Relaxed crystal structures

Ca3TmRh8 (R3m), relaxed in r2SCAN:
{"group": "R3m", "cell": {"a": 5.292, "c": 25.895}, "sites": [["Ca", "3a", 0, 0, 0], ["Ca", "3a", 0, 0, 0.1238], ["Ca", "3a", 0, 0, 0.4968], ["Tm", "3a", 0, 0, 0.6232], ["Rh", "3a", 0, 0, 0.3109], ["Rh", "3a", 0, 0, 0.8109], ["Rh", "9b", 0.1656, 0.8344, 0.8956], ["Rh", "9b", 0.1679, 0.8321, 0.3929]]}

Ca2LaRh (Cmcm), relaxed in r2SCAN:
{"group": "Cmcm", "cell": {"a": 3.959, "b": 13.067, "c": 9.863}, "sites": [["Ca", "8f", 0, 0.1492, 0.0725], ["La", "4c", 0, 0.4103, 0.25], ["Rh", "4c", 0, 0.7745, 0.25]]}

Ca2LaRh (Pnma), relaxed in r2SCAN:
{"group": "Pnma", "cell": {"a": 7.491, "b": 10.005, "c": 6.683}, "sites": [["Ca", "8d", 0.1689, 0.071, 0.3276], ["La", "4c", 0.0584, 0.25, 0.8449], ["Rh", "4c", 0.8689, 0.25, 0.4947]]}

CaRh3C (Pm-3m), relaxed in r2SCAN:
{"group": "Pm-3m", "cell": {"a": 4.133}, "sites": [["Ca", "1a", 0, 0, 0], ["Rh", "3c", 0, 0.5, 0.5], ["C", "1b", 0.5, 0.5, 0.5]]}
